Relaxed structures from a DFT study of Lu in place of Al at the 180° domain wall on (11-20) in wurtzite AlN

They can include metastable forms and reference structures, such as a clean host or a free molecule. Learned potentials proposed many of the starting structures, and made any amorphous part.

The defect with the wall at one place (Al119LuN120), relaxed in r2SCAN+rVV10:
240
Lattice="9.9454 0 0 0 10.7515 0 -0.0003 2.6871 23.3518" pbc="T T T"
N 2.795 2.966 0.823
Al 4.71 2.979 0.828
N 7.766 2.969 0.826
Al 9.68 2.98 0.836
N 0.309 4.741 0.821
Al 2.224 4.729 0.825
N 5.28 4.742 0.819
Al 7.194 4.731 0.826
N 2.796 8.342 0.82
N 7.767 8.344 0.821
Al 4.71 8.354 0.825
Al 9.681 8.355 0.828
N 0.31 10.116 0.825
Al 2.224 10.104 0.827
N 5.28 10.117 0.821
Al 7.195 10.106 0.827
Al 4.696 0.272 2.346
Al 9.669 0.273 2.347
Al 2.21 2.059 2.347
Al 7.181 2.06 2.348
Al 4.696 5.649 2.344
Al 9.668 5.649 2.343
N 2.806 5.651 2.348
N 7.778 5.652 2.349
Al 2.21 7.435 2.345
N 5.292 7.433 2.35
Al 7.182 7.436 2.345
N 2.806 0.275 2.351
N 7.778 0.276 2.351
N 0.32 2.057 2.355
N 5.292 2.057 2.352
N 0.32 7.433 2.35
N 2.802 2.958 3.898
Al 4.698 2.959 3.898
N 7.774 2.958 3.899
Al 9.671 2.959 3.898
Al 2.212 4.749 3.895
Al 7.184 4.749 3.895
N 0.315 4.75 3.892
N 5.288 4.75 3.895
N 2.801 8.333 3.897
Al 4.698 8.335 3.897
N 7.774 8.334 3.897
Al 9.671 8.335 3.897
N 0.315 10.126 3.898
Al 2.212 10.124 3.898
N 5.288 10.126 3.898
Al 7.185 10.125 3.898
N 0.32 2.056 5.443
Al 2.209 2.058 5.449
N 5.292 2.057 5.446
Al 7.182 2.06 5.45
Al 4.696 5.649 5.446
Al 9.668 5.649 5.441
N 2.808 5.651 5.44
N 7.778 5.652 5.442
N 0.32 7.433 5.443
Al 2.21 7.435 5.449
N 5.292 7.434 5.445
Al 7.182 7.436 5.448
N 2.806 11.025 5.445
N 7.778 11.027 5.446
Al 9.668 11.024 5.449
Al 4.696 11.024 5.45
N 2.796 2.963 6.975
Al 4.71 2.976 6.97
N 7.766 2.969 6.974
Al 9.681 2.979 6.964
N 0.315 4.738 6.956
Al 2.229 4.727 6.962
N 5.278 4.74 6.971
Al 7.193 4.731 6.965
N 2.795 8.341 6.975
N 7.766 8.344 6.973
Al 4.71 8.354 6.97
Al 9.68 8.355 6.966
N 0.31 10.116 6.971
Al 2.224 10.104 6.969
N 5.28 10.117 6.976
Al 7.195 10.106 6.97
Al 2.896 2.039 8.609
Al 7.869 2.042 8.607
N 9.783 2.048 8.593
N 4.811 2.053 8.606
Al 0.412 5.669 8.578
N 2.327 5.654 8.596
Al 5.38 5.667 8.604
N 7.292 5.658 8.595
Al 2.897 7.417 8.609
N 4.811 7.43 8.605
Al 7.867 7.418 8.606
N 9.783 7.429 8.598
Al 0.409 11.038 8.604
N 2.325 11.027 8.605
Al 5.383 11.041 8.611
N 7.297 11.03 8.604
Al 0.42 2.959 10.113
N 2.312 2.961 10.133
Al 5.396 2.961 10.13
N 7.287 2.964 10.134
Al 2.909 4.746 10.122
N 4.796 4.745 10.129
Al 7.884 4.75 10.114
N 9.772 4.745 10.079
Al 0.423 8.331 10.124
N 2.312 8.334 10.136
Al 5.396 8.335 10.131
N 7.287 8.337 10.132
Al 2.912 10.119 10.129
N 4.8 10.119 10.136
Al 7.881 10.121 10.128
N 9.772 10.111 10.125
N 9.777 2.034 11.647
Al 0.418 5.631 11.624
Al 2.907 2.059 11.682
N 4.801 2.061 11.682
Al 7.882 2.053 11.679
N 2.323 5.64 11.685
Al 5.394 5.653 11.672
N 7.278 5.656 11.659
Al 2.902 7.438 11.691
N 4.797 7.441 11.687
Al 7.881 7.44 11.685
N 9.784 7.437 11.691
Al 0.426 11.019 11.663
N 2.323 11.018 11.682
Al 5.39 11.022 11.686
N 7.285 11.019 11.679
N 9.702 4.638 13.039
Al 0.417 2.914 13.194
Al 5.394 2.938 13.239
N 7.279 2.927 13.238
N 2.323 2.958 13.238
Al 2.961 4.741 13.226
N 4.856 4.743 13.23
Al 7.84 4.72 13.188
N 2.323 8.337 13.248
Al 5.394 8.347 13.229
Al 0.418 8.393 13.225
N 7.279 8.35 13.22
Al 2.906 10.134 13.242
N 4.801 10.135 13.243
Al 7.88 10.138 13.234
N 9.778 10.173 13.221
Al 2.9 2.065 14.799
N 4.797 2.061 14.799
Al 7.881 2.061 14.799
N 9.783 2.08 14.799
Lu 0.353 5.642 14.799
N 2.501 5.645 14.799
Al 5.413 5.646 14.799
N 7.365 5.644 14.799
Al 2.961 7.458 14.799
N 4.856 7.455 14.799
Al 7.84 7.5 14.799
N 9.703 7.669 14.799
Al 0.415 11.032 14.799
N 2.313 11.024 14.799
Al 5.394 11.022 14.799
N 7.295 11.017 14.799
Al 0.417 2.914 16.403
Al 5.394 2.938 16.358
N 7.279 2.927 16.36
N 2.323 2.958 16.36
Al 2.961 4.741 16.371
N 4.856 4.743 16.368
Al 7.84 4.72 16.409
N 2.323 8.337 16.35
Al 5.395 8.347 16.369
Al 0.418 8.394 16.372
N 7.279 8.35 16.378
Al 2.906 10.134 16.355
N 4.801 10.135 16.355
Al 7.881 10.138 16.363
N 9.778 10.173 16.377
N 9.701 4.637 16.559
N 2.323 5.64 17.911
Al 5.394 5.652 17.928
N 7.278 5.657 17.938
Al 2.901 7.438 17.909
N 4.797 7.44 17.91
Al 7.88 7.44 17.914
N 9.784 7.436 17.906
Al 0.426 11.018 17.938
N 2.322 11.019 17.915
Al 5.39 11.021 17.914
N 7.285 11.019 17.919
Al 2.907 12.812 17.918
N 4.801 12.812 17.916
Al 7.881 12.805 17.921
N 9.777 12.785 17.95
Al 0.418 5.63 17.975
Al 0.417 2.957 19.48
N 2.316 2.957 19.467
Al 5.394 2.959 19.463
N 7.292 2.959 19.466
Al 2.907 4.747 19.47
N 4.801 4.749 19.471
N 9.778 4.749 19.52
Al 7.882 4.751 19.479
Al 0.42 8.329 19.469
N 2.317 8.33 19.463
Al 5.394 8.333 19.462
N 7.292 8.331 19.468
Al 2.909 10.121 19.464
N 4.805 10.123 19.465
Al 7.878 10.122 19.465
N 9.776 10.115 19.476
Al 0.427 5.65 21.049
Al 5.395 5.648 21.024
N 2.316 5.65 21.02
N 7.283 5.651 21.025
Al 2.911 7.435 21.018
N 4.8 7.433 21.012
Al 7.882 7.434 21.022
N 9.772 7.432 21.02
Al 0.423 11.021 21.024
N 2.314 11.024 21.012
Al 5.396 11.023 21.017
N 7.286 11.025 21.014
Al 2.91 12.809 21.019
N 4.8 12.808 21.013
Al 7.882 12.81 21.021
N 9.772 12.804 21.025
Al 0.409 2.976 22.546
N 2.325 2.965 22.545
Al 5.382 2.977 22.538
N 7.296 2.966 22.545
Al 2.898 4.727 22.543
N 4.811 4.739 22.547
Al 7.869 4.729 22.546
N 2.325 8.342 22.543
N 7.296 8.343 22.545
Al 0.41 8.355 22.541
Al 5.383 8.354 22.537
Al 2.897 10.104 22.538
N 4.811 10.117 22.542
Al 7.869 10.105 22.539
N 9.783 10.116 22.548
N 9.784 4.738 22.563

The defect with the wall at one place (Al119LuN120), relaxed in r2SCAN+rVV10:
240
Lattice="9.9454 0 0 0 10.7515 0 -0.0003 2.6871 23.3518" pbc="T T T"
N 2.803 2.967 0.81
Al 4.717 2.978 0.817
N 7.775 2.964 0.811
Al 9.691 2.975 0.81
N 0.316 4.736 0.798
Al 2.231 4.73 0.813
N 5.289 4.741 0.812
Al 7.204 4.727 0.815
N 2.808 8.346 0.801
N 7.773 8.343 0.802
Al 4.72 8.355 0.81
Al 9.688 8.358 0.784
N 0.317 10.117 0.803
Al 2.233 10.106 0.812
N 5.289 10.119 0.811
Al 7.203 10.105 0.815
N 2.813 0.274 2.338
Al 4.704 0.272 2.337
N 7.788 0.271 2.342
Al 9.677 0.268 2.33
N 0.328 2.048 2.33
Al 2.219 2.058 2.334
N 5.3 2.056 2.342
Al 7.188 2.056 2.335
Al 4.703 5.65 2.336
N 7.788 5.65 2.339
Al 9.68 5.648 2.319
N 2.813 5.652 2.34
N 0.328 7.433 2.285
Al 2.216 7.438 2.32
N 5.303 7.434 2.335
Al 7.191 7.434 2.328
Al 9.682 8.32 3.83
N 2.815 2.956 3.885
Al 4.71 2.959 3.892
N 7.778 2.955 3.888
Al 9.674 2.956 3.868
N 0.323 4.723 3.853
Al 2.219 4.742 3.885
N 5.299 4.75 3.888
Al 7.193 4.748 3.888
N 2.822 8.345 3.865
Al 4.706 8.341 3.878
N 7.777 8.328 3.891
N 0.316 10.126 3.897
Al 2.219 10.129 3.891
N 5.303 10.13 3.893
Al 7.199 10.126 3.897
N 0.399 7.327 5.245
N 0.322 2.11 5.427
Al 2.22 2.075 5.44
N 5.299 2.072 5.449
Al 7.194 2.072 5.448
N 2.822 5.616 5.444
Al 4.706 5.627 5.445
N 7.777 5.647 5.443
Al 9.683 5.603 5.4
Al 2.261 7.409 5.394
N 5.245 7.432 5.436
Al 7.14 7.43 5.432
N 2.821 11.039 5.426
Al 4.706 11.035 5.435
Al 9.682 11.082 5.431
N 7.777 11.026 5.453
N 2.806 2.954 7.005
Al 4.706 2.959 7.005
N 7.786 2.961 7.005
Al 9.685 2.969 7.005
Al 2.219 4.749 7.005
N 5.303 4.75 7.005
N 0.317 4.769 7.005
Al 7.199 4.753 7.005
N 2.737 8.333 7.005
Al 4.687 8.334 7.005
N 7.599 8.333 7.005
Lu 9.747 8.332 7.005
N 5.244 10.144 7.005
Al 7.139 10.146 7.005
Al 2.26 10.188 7.005
N 0.397 10.358 7.005
N 0.322 2.11 8.583
Al 2.219 2.075 8.569
N 5.299 2.072 8.561
Al 7.194 2.071 8.561
N 2.821 5.616 8.565
Al 4.706 5.627 8.564
N 7.777 5.647 8.566
Al 9.682 5.603 8.609
Al 2.261 7.409 8.614
N 5.244 7.432 8.574
Al 7.139 7.429 8.577
N 2.821 11.039 8.584
Al 4.705 11.035 8.574
N 7.777 11.025 8.556
Al 9.681 11.082 8.577
N 0.398 7.327 8.764
N 2.815 2.956 10.124
Al 4.71 2.958 10.12
N 7.778 2.956 10.121
Al 9.674 2.955 10.143
Al 2.219 4.742 10.127
N 5.299 4.748 10.121
Al 7.193 4.748 10.123
N 2.822 8.345 10.144
Al 4.706 8.34 10.134
N 7.777 8.329 10.117
N 0.316 10.125 10.112
Al 2.219 10.129 10.12
N 5.303 10.129 10.116
Al 7.199 10.127 10.114
N 0.323 4.722 10.155
Al 9.682 8.319 10.18
N 0.323 2.052 11.681
Al 2.221 2.059 11.671
N 5.295 2.06 11.67
Al 7.191 2.058 11.669
N 2.808 5.648 11.672
Al 4.706 5.647 11.669
N 7.783 5.646 11.673
Al 9.682 5.646 11.686
N 0.322 7.437 11.726
Al 2.218 7.44 11.684
N 5.299 7.438 11.677
Al 7.193 7.436 11.676
N 2.808 11.02 11.674
Al 4.706 11.021 11.668
N 7.783 11.018 11.669
Al 9.679 11.017 11.675
N 2.814 2.962 13.22
Al 4.703 2.96 13.223
N 7.786 2.961 13.218
Al 9.676 2.958 13.23
N 0.328 4.741 13.231
Al 2.217 4.747 13.227
N 5.299 4.745 13.218
Al 7.19 4.746 13.225
N 2.816 8.339 13.23
Al 4.705 8.336 13.229
N 7.783 8.339 13.226
N 0.327 10.12 13.226
Al 2.218 10.122 13.227
N 5.299 10.122 13.218
Al 7.189 10.123 13.224
Al 9.672 8.338 13.255
Al 2.231 2.042 14.745
Al 7.203 2.041 14.744
N 5.289 2.054 14.748
Al 4.717 5.665 14.744
Al 7.201 7.415 14.748
Al 4.717 11.043 14.743
N 7.775 11.03 14.749
Al 9.69 11.043 14.747
N 0.316 2.053 14.754
N 2.803 5.655 14.751
N 7.775 5.653 14.751
Al 9.69 5.664 14.751
N 0.316 7.426 14.769
Al 2.231 7.417 14.752
N 5.289 7.428 14.753
N 2.803 11.032 14.75
Al 0.418 2.979 16.385
N 2.333 2.967 16.379
Al 5.39 2.978 16.383
N 7.304 2.966 16.378
Al 2.905 4.73 16.384
N 4.819 4.741 16.378
Al 7.876 4.728 16.385
N 9.79 4.739 16.383
N 2.334 8.344 16.384
N 7.304 8.342 16.38
Al 0.42 8.355 16.393
Al 5.39 8.354 16.385
Al 2.906 10.106 16.383
N 4.82 10.117 16.377
Al 7.876 10.104 16.383
N 9.79 10.117 16.378
Al 2.918 2.06 17.903
Al 7.89 2.059 17.902
Al 0.431 5.648 17.905
Al 5.404 5.648 17.904
N 7.294 5.65 17.909
N 2.322 5.651 17.908
Al 2.919 7.435 17.906
N 4.808 7.432 17.909
Al 7.89 7.435 17.905
N 9.78 7.432 17.912
Al 0.432 11.025 17.901
N 2.322 11.027 17.907
Al 5.404 11.024 17.902
N 7.294 11.026 17.906
N 4.808 12.809 17.907
N 9.78 12.809 17.908
N 9.785 10.125 19.45
Al 0.429 2.959 19.454
N 2.326 2.958 19.455
Al 5.402 2.959 19.455
N 7.299 2.957 19.455
Al 2.915 4.749 19.456
N 4.812 4.75 19.456
Al 7.888 4.748 19.455
N 9.785 4.75 19.456
Al 0.429 8.335 19.456
N 2.326 8.334 19.457
Al 5.402 8.335 19.456
N 7.298 8.333 19.456
Al 2.915 10.124 19.453
N 4.812 10.126 19.453
Al 7.888 10.124 19.452
Al 0.431 5.648 21.006
Al 5.404 5.647 21.008
N 7.294 5.649 21.003
N 2.322 5.651 21.003
Al 2.918 7.436 21.008
N 4.808 7.432 21.003
Al 7.89 7.434 21.007
N 9.78 7.431 21.001
Al 0.431 11.024 20.999
N 2.322 11.027 21
Al 5.404 11.024 21.004
N 7.292 11.027 20.998
Al 2.918 12.812 21.006
N 4.808 12.809 21.003
Al 7.89 12.811 21.007
N 9.78 12.809 21.001
Al 0.419 2.979 22.524
N 2.333 2.968 22.531
Al 5.39 2.978 22.528
N 7.305 2.965 22.532
Al 2.905 4.73 22.527
N 4.82 4.741 22.534
Al 7.876 4.728 22.527
N 9.79 4.739 22.529
N 2.334 8.344 22.532
N 7.304 8.339 22.532
Al 0.418 8.354 22.522
Al 5.39 8.352 22.528
Al 2.907 10.106 22.523
N 4.822 10.116 22.529
Al 7.871 10.102 22.52
N 9.785 10.114 22.514

The defect with the wall at one place (Al119LuN120), relaxed in r2SCAN+rVV10:
240
Lattice="9.9454 0 0 0 10.7515 0 -0.0003 2.6871 23.3518" pbc="T T T"
N 2.796 2.966 0.814
Al 4.711 2.978 0.82
N 7.768 2.967 0.815
Al 9.683 2.979 0.819
N 0.31 4.74 0.816
Al 2.224 4.728 0.82
N 5.282 4.74 0.816
Al 7.196 4.729 0.821
N 2.796 8.342 0.816
N 7.768 8.342 0.817
Al 4.711 8.353 0.821
Al 9.682 8.354 0.822
N 0.31 10.115 0.809
Al 2.224 10.104 0.817
N 5.282 10.116 0.813
Al 7.196 10.105 0.818
N 2.808 0.274 2.34
Al 4.697 0.272 2.337
N 7.779 0.275 2.34
Al 9.669 0.273 2.33
N 0.321 2.057 2.342
Al 2.211 2.059 2.338
N 5.293 2.057 2.345
Al 7.183 2.06 2.339
N 2.807 5.649 2.344
Al 4.697 5.647 2.341
Al 9.67 5.647 2.339
N 7.779 5.65 2.345
N 0.321 7.431 2.342
Al 2.211 7.434 2.339
N 5.293 7.432 2.345
Al 7.183 7.434 2.341
N 2.803 2.957 3.891
Al 4.7 2.959 3.893
N 7.775 2.958 3.892
Al 9.672 2.959 3.889
N 0.316 4.749 3.89
Al 2.213 4.747 3.891
N 5.29 4.749 3.893
Al 7.186 4.749 3.893
N 2.803 8.331 3.892
Al 4.7 8.333 3.893
N 7.775 8.332 3.892
Al 9.673 8.333 3.888
N 0.317 10.123 3.875
Al 2.213 10.123 3.886
N 5.29 10.124 3.888
Al 7.186 10.123 3.887
N 0.32 2.055 5.434
Al 2.21 2.056 5.441
N 5.294 2.058 5.443
Al 7.184 2.061 5.445
N 2.808 5.648 5.438
Al 4.698 5.646 5.446
N 7.779 5.649 5.444
Al 9.67 5.645 5.443
N 0.319 7.429 5.433
Al 2.209 7.432 5.443
N 5.295 7.431 5.441
Al 7.185 7.436 5.446
N 2.812 11.026 5.43
Al 4.698 11.024 5.437
N 7.778 11.027 5.433
Al 9.67 11.023 5.419
N 0.33 10.114 6.918
N 2.79 2.958 6.971
Al 4.704 2.974 6.969
N 7.773 2.966 6.97
Al 9.686 2.973 6.961
N 0.318 4.73 6.96
Al 2.231 4.723 6.961
N 5.277 4.737 6.973
Al 7.193 4.727 6.968
N 2.797 8.335 6.969
Al 4.71 8.35 6.966
N 7.767 8.35 6.971
Al 9.683 8.357 6.955
Al 2.238 10.1 6.952
N 5.272 10.116 6.964
Al 7.188 10.11 6.956
Al 0.403 11.028 8.542
Al 2.886 2.04 8.612
Al 7.87 2.048 8.608
N 4.798 2.057 8.608
N 9.791 2.054 8.609
N 2.332 5.646 8.598
Al 0.418 5.659 8.584
Al 5.378 5.664 8.608
N 7.289 5.653 8.599
Al 2.898 7.412 8.604
N 4.808 7.426 8.601
Al 7.873 7.41 8.599
N 9.786 7.398 8.564
N 2.327 11.02 8.6
Al 5.379 11.05 8.594
N 7.276 11.049 8.581
N 9.692 10.009 9.925
Al 0.42 3.018 10.12
N 2.317 2.963 10.146
Al 5.396 2.973 10.123
N 7.274 2.98 10.118
Al 2.909 4.754 10.136
N 4.797 4.754 10.142
Al 7.883 4.761 10.128
N 9.773 4.792 10.12
Al 0.42 8.293 10.084
N 2.317 8.336 10.134
Al 5.397 8.316 10.132
N 7.274 8.308 10.135
Al 2.962 10.113 10.117
N 4.849 10.114 10.128
Al 7.84 10.094 10.078
Al 2.96 2.08 11.696
N 4.855 2.079 11.695
Al 7.839 2.123 11.697
N 9.702 2.291 11.695
N 2.313 5.647 11.694
Al 5.394 5.646 11.697
N 7.294 5.642 11.695
Al 0.415 5.657 11.696
Al 2.9 7.439 11.696
N 4.797 7.437 11.694
Al 7.88 7.437 11.695
N 9.783 7.458 11.693
Lu 0.35 11.015 11.689
N 2.498 11.019 11.693
Al 5.412 11.021 11.696
N 7.363 11.019 11.693
N 2.322 2.961 13.246
Al 0.417 3.017 13.267
Al 5.394 2.97 13.264
N 7.278 2.974 13.274
Al 2.905 4.758 13.25
N 4.8 4.758 13.251
Al 7.88 4.762 13.259
N 9.777 4.797 13.272
Al 0.417 8.291 13.298
N 2.322 8.334 13.256
Al 5.393 8.314 13.254
N 7.278 8.304 13.255
Al 2.96 10.117 13.266
N 4.855 10.118 13.264
Al 7.839 10.096 13.303
N 9.701 10.015 13.452
Al 2.901 2.062 14.804
N 4.797 2.064 14.806
Al 7.88 2.064 14.81
N 9.784 2.061 14.802
Al 0.425 5.643 14.832
N 2.322 5.643 14.81
Al 5.389 5.645 14.81
N 7.284 5.644 14.815
Al 2.906 7.435 14.813
N 4.8 7.436 14.811
Al 7.88 7.429 14.816
N 9.776 7.409 14.845
N 2.323 11.016 14.806
Al 5.393 11.027 14.823
N 7.278 11.032 14.833
Al 0.418 11.006 14.869
Al 0.42 2.952 16.366
N 2.316 2.955 16.358
Al 5.393 2.956 16.359
N 7.291 2.956 16.363
Al 2.908 4.746 16.36
N 4.804 4.747 16.36
Al 7.878 4.747 16.362
N 9.776 4.738 16.371
Al 0.417 8.332 16.377
N 2.316 8.333 16.362
Al 5.393 8.334 16.36
N 7.291 8.335 16.361
Al 2.906 10.124 16.366
N 4.8 10.124 16.366
Al 7.881 10.127 16.375
N 9.777 10.124 16.414
Al 2.908 2.062 17.911
N 4.804 2.061 17.91
Al 0.419 5.642 17.917
N 2.318 5.644 17.91
Al 5.393 5.644 17.91
N 7.29 5.645 17.912
Al 2.906 7.436 17.912
N 4.804 7.436 17.91
Al 7.879 7.436 17.914
N 9.776 7.431 17.922
Al 0.423 11.022 17.941
N 2.32 11.023 17.917
Al 5.391 11.021 17.916
N 7.287 11.022 17.921
Al 7.878 12.812 17.914
N 9.776 12.811 17.917
Al 0.421 2.959 19.462
N 2.318 2.957 19.461
Al 5.394 2.958 19.459
N 7.29 2.958 19.463
Al 2.908 4.748 19.459
N 4.804 4.749 19.461
Al 7.88 4.748 19.46
N 9.777 4.748 19.466
Al 0.42 8.332 19.466
N 2.318 8.332 19.462
Al 5.394 8.333 19.46
N 7.29 8.332 19.463
Al 2.909 10.123 19.464
N 4.804 10.123 19.465
Al 7.879 10.123 19.466
N 9.776 10.122 19.48
Al 0.424 5.647 21.016
N 2.314 5.649 21.008
Al 5.397 5.647 21.013
N 7.286 5.649 21.009
Al 2.911 7.434 21.014
N 4.8 7.432 21.009
Al 7.883 7.433 21.015
N 9.773 7.431 21.014
Al 0.425 11.023 21.024
N 2.315 11.025 21.012
Al 5.397 11.023 21.016
N 7.286 11.026 21.014
Al 2.911 12.81 21.013
N 4.801 12.808 21.008
Al 7.883 12.81 21.014
N 9.773 12.808 21.01
Al 0.411 2.978 22.531
N 2.326 2.966 22.537
Al 5.383 2.977 22.532
N 7.297 2.966 22.538
Al 2.898 4.728 22.532
N 4.812 4.74 22.538
Al 7.869 4.728 22.533
N 9.784 4.74 22.539
N 2.325 8.341 22.539
N 7.298 8.341 22.539
Al 0.411 8.353 22.535
Al 5.383 8.352 22.534
Al 2.898 10.103 22.535
N 4.812 10.115 22.54
Al 7.869 10.104 22.536
N 9.784 10.114 22.544

The defect with the wall at one place (Al119LuN120), relaxed in r2SCAN+rVV10:
240
Lattice="9.9454 0 0 0 10.7515 0 -0.0003 2.6871 23.3518" pbc="T T T"
N 2.794 2.966 0.815
Al 4.709 2.978 0.82
N 7.766 2.967 0.813
Al 9.681 2.979 0.82
N 0.308 4.74 0.816
Al 2.223 4.728 0.821
N 5.28 4.741 0.815
Al 7.194 4.729 0.82
N 2.795 8.342 0.816
N 7.766 8.343 0.816
Al 4.709 8.354 0.82
Al 9.681 8.354 0.822
N 0.308 10.115 0.81
Al 2.223 10.104 0.818
N 5.28 10.117 0.812
Al 7.194 10.105 0.817
N 2.805 0.275 2.342
Al 4.694 0.273 2.335
N 7.777 0.276 2.338
Al 9.667 0.273 2.33
N 0.318 2.057 2.343
Al 2.208 2.059 2.339
N 5.29 2.057 2.344
Al 7.18 2.06 2.337
N 2.805 5.649 2.345
Al 4.694 5.648 2.339
Al 9.667 5.648 2.338
N 7.777 5.65 2.343
N 0.319 7.431 2.343
Al 2.208 7.434 2.339
N 5.291 7.432 2.344
Al 7.181 7.434 2.339
N 2.8 2.957 3.892
Al 4.697 2.958 3.893
N 7.772 2.959 3.888
Al 9.669 2.959 3.891
N 0.314 4.749 3.889
Al 2.211 4.748 3.894
N 5.286 4.749 3.892
Al 7.183 4.75 3.892
N 2.801 8.332 3.891
Al 4.698 8.333 3.893
N 7.773 8.335 3.89
Al 9.671 8.333 3.89
N 0.315 10.123 3.875
Al 2.212 10.123 3.89
N 5.285 10.125 3.886
Al 7.182 10.125 3.885
N 0.312 2.06 5.438
Al 2.209 2.059 5.44
N 5.285 2.062 5.442
Al 7.183 2.063 5.436
N 2.8 5.644 5.445
Al 4.697 5.646 5.44
N 7.773 5.647 5.44
Al 9.671 5.644 5.436
N 0.312 7.435 5.437
Al 2.209 7.436 5.438
N 5.289 7.436 5.441
Al 7.187 7.438 5.439
N 2.8 11.022 5.439
Al 4.694 11.023 5.431
N 7.772 11.023 5.428
Al 9.67 11.022 5.414
N 2.796 2.954 6.995
Al 4.686 2.961 6.993
N 7.778 2.965 6.984
Al 9.668 2.955 6.994
N 0.318 4.735 6.982
Al 2.208 4.741 6.997
N 5.289 4.744 6.989
Al 7.179 4.748 6.99
N 2.807 8.338 6.985
Al 4.694 8.335 6.99
N 7.779 8.341 6.993
Al 9.672 8.339 6.991
N 0.322 10.125 6.95
Al 2.212 10.124 6.995
N 5.286 10.119 6.975
Al 7.17 10.124 6.973
N 0.304 2.046 8.535
Al 2.227 2.028 8.528
N 5.267 2.067 8.524
Al 7.179 2.062 8.508
N 2.8 5.643 8.522
Al 4.71 5.661 8.518
N 7.763 5.655 8.512
Al 9.679 5.668 8.493
N 0.335 7.404 8.487
Al 2.241 7.408 8.507
N 5.271 7.427 8.518
Al 7.187 7.413 8.513
N 2.815 11.018 8.527
Al 4.735 11.045 8.506
Al 9.638 11.034 8.45
N 7.721 11.05 8.492
N 9.705 9.989 9.96
Al 0.41 3.041 10.144
N 7.285 2.991 10.137
N 9.793 4.796 10.138
Al 0.41 8.299 10.122
N 4.88 10.115 10.14
Al 7.823 10.078 10.104
N 2.331 2.965 10.162
Al 5.384 2.997 10.155
Al 2.896 4.736 10.166
Al 7.876 4.747 10.158
N 4.808 4.755 10.164
N 2.337 8.334 10.153
Al 5.384 8.331 10.165
N 7.281 8.309 10.162
Al 2.967 10.084 10.153
Al 2.966 2.075 11.69
N 4.853 2.075 11.697
Al 7.844 2.123 11.69
N 9.7 2.292 11.695
N 2.312 5.647 11.7
Al 5.4 5.649 11.695
N 7.293 5.646 11.699
Al 0.421 5.657 11.697
Al 2.906 7.433 11.695
N 4.795 7.432 11.701
Al 7.887 7.434 11.695
N 9.782 7.448 11.701
Lu 0.36 11.022 11.682
N 2.502 11.017 11.694
Al 5.422 11.024 11.692
N 7.361 11.025 11.694
N 2.325 2.957 13.245
Al 0.42 3.016 13.268
Al 5.396 2.97 13.267
N 7.28 2.973 13.272
Al 2.909 4.755 13.254
N 4.803 4.758 13.253
Al 7.883 4.76 13.262
N 9.78 4.795 13.274
Al 0.42 8.292 13.301
N 2.325 8.331 13.257
Al 5.397 8.315 13.258
N 7.282 8.304 13.257
Al 2.962 10.114 13.269
N 4.857 10.119 13.262
Al 7.844 10.097 13.302
N 9.706 10.016 13.446
Al 2.903 2.061 14.803
N 4.799 2.063 14.807
Al 7.882 2.064 14.808
N 9.785 2.06 14.802
Al 0.427 5.642 14.833
N 2.324 5.641 14.812
Al 5.391 5.644 14.81
N 7.286 5.643 14.815
Al 2.908 7.434 14.814
N 4.802 7.435 14.812
Al 7.883 7.429 14.817
N 9.778 7.409 14.846
N 2.325 11.015 14.807
Al 5.396 11.027 14.822
N 7.28 11.031 14.832
Al 0.42 11.005 14.866
Al 0.421 2.951 16.366
N 2.317 2.954 16.358
Al 5.394 2.955 16.359
N 7.292 2.955 16.363
Al 2.91 4.745 16.362
N 4.805 4.746 16.361
Al 7.879 4.746 16.363
N 9.777 4.738 16.372
Al 0.419 8.332 16.378
N 2.317 8.332 16.363
Al 5.394 8.333 16.361
N 7.292 8.335 16.362
Al 2.908 10.123 16.367
N 4.802 10.124 16.365
Al 7.883 10.127 16.374
N 9.778 10.123 16.413
Al 2.908 2.061 17.911
N 4.805 2.06 17.91
Al 0.42 5.641 17.917
N 2.318 5.644 17.91
Al 5.394 5.644 17.911
N 7.291 5.645 17.912
Al 2.907 7.435 17.913
N 4.805 7.435 17.911
Al 7.88 7.436 17.914
N 9.777 7.431 17.923
Al 0.424 11.022 17.94
N 2.321 11.022 17.917
Al 5.392 11.02 17.916
N 7.288 11.022 17.921
Al 7.879 12.811 17.914
N 9.777 12.81 17.917
Al 0.421 2.958 19.462
N 2.318 2.957 19.461
Al 5.394 2.958 19.458
N 7.291 2.957 19.462
Al 2.908 4.748 19.46
N 4.805 4.748 19.461
Al 7.88 4.748 19.46
N 9.777 4.747 19.466
Al 0.421 8.332 19.467
N 2.318 8.332 19.463
Al 5.394 8.332 19.46
N 7.29 8.332 19.463
Al 2.909 10.123 19.464
N 4.805 10.123 19.465
Al 7.88 10.123 19.466
N 9.777 10.122 19.48
Al 0.424 5.647 21.016
N 2.314 5.649 21.009
Al 5.396 5.647 21.013
N 7.286 5.649 21.009
Al 2.91 7.433 21.015
N 4.8 7.432 21.009
Al 7.883 7.433 21.015
N 9.772 7.43 21.014
Al 0.424 11.023 21.024
N 2.314 11.025 21.012
Al 5.396 11.023 21.016
N 7.285 11.025 21.013
Al 2.91 12.81 21.013
N 4.8 12.808 21.007
Al 7.883 12.81 21.014
N 9.773 12.807 21.01
Al 0.411 2.978 22.532
N 2.325 2.966 22.537
Al 5.382 2.978 22.531
N 7.296 2.966 22.537
Al 2.896 4.728 22.533
N 4.811 4.74 22.538
Al 7.868 4.728 22.532
N 9.783 4.739 22.539
N 2.325 8.341 22.539
N 7.296 8.341 22.539
Al 0.41 8.353 22.536
Al 5.382 8.353 22.533
Al 2.897 10.103 22.535
N 4.811 10.115 22.539
Al 7.868 10.103 22.535
N 9.783 10.114 22.544
